Relaxed crystal structures

Mo2SeS3 (P3m1), relaxed in HSE06+D3:
{"group": "P3m1", "cell": {"a": 3.14, "c": 12.047}, "sites": [["Mo", "1a", 0, 0, 0], ["Mo", "1b", "1/3", "2/3", 0.4906], ["Se", "1a", 0, 0, 0.6317], ["S", "1a", 0, 0, 0.3637], ["S", "1b", "1/3", "2/3", 0.128], ["S", "1b", "1/3", "2/3", 0.8721]]}

Mo2Te3Se (P3m1), relaxed in HSE06+D3:
{"group": "P3m1", "cell": {"a": 3.385, "c": 13.193}, "sites": [["Mo", "1a", 0, 0, 0], ["Mo", "1b", "1/3", "2/3", 0.4861], ["Te", "1a", 0, 0, 0.3481], ["Te", "1a", 0, 0, 0.6238], ["Te", "1b", "1/3", "2/3", 0.8611], ["Se", "1b", "1/3", "2/3", 0.1203]]}

Mo2TeSe3 (P3m1), relaxed in HSE06+D3:
{"group": "P3m1", "cell": {"a": 3.282, "c": 12.727}, "sites": [["Mo", "1a", 0, 0, 0], ["Mo", "1b", "1/3", "2/3", 0.4857], ["Te", "1a", 0, 0, 0.633], ["Se", "1a", 0, 0, 0.3582], ["Se", "1b", "1/3", "2/3", 0.1289], ["Se", "1b", "1/3", "2/3", 0.8714]]}

MoTe2 (P63/mmc), relaxed in HSE06+D3:
{"group": "P6_3/mmc", "cell": {"a": 3.438, "c": 13.441}, "sites": [["Mo", "2c", "1/3", "2/3", 0.25], ["Te", "4f", "1/3", "2/3", 0.6162]]}

MoTeSe (P-3m1), relaxed in HSE06+D3:
{"group": "P-3m1", "cell": {"a": 3.334, "c": 12.981}, "sites": [["Mo", "2d", "1/3", "2/3", 0.2359], ["Te", "2d", "1/3", "2/3", 0.6214], ["Se", "2d", "1/3", "2/3", 0.8878]]}

HfMoSb4 (Cm), relaxed in HSE06+D3:
{"group": "Cm", "cell": {"a": 10.119, "b": 3.544, "c": 8.245, "beta": 119.47}, "sites": [["Hf", "2a", 0, 0, 0], ["Mo", "2a", 0.3051, 0, 0.383], ["Sb", "2a", 0.2903, 0, 0.7133], ["Sb", "2a", 0.562, 0, 0.3133], ["Sb", "2a", 0.7567, 0, 0.0934], ["Sb", "2a", 0.9971, 0, 0.646]]}
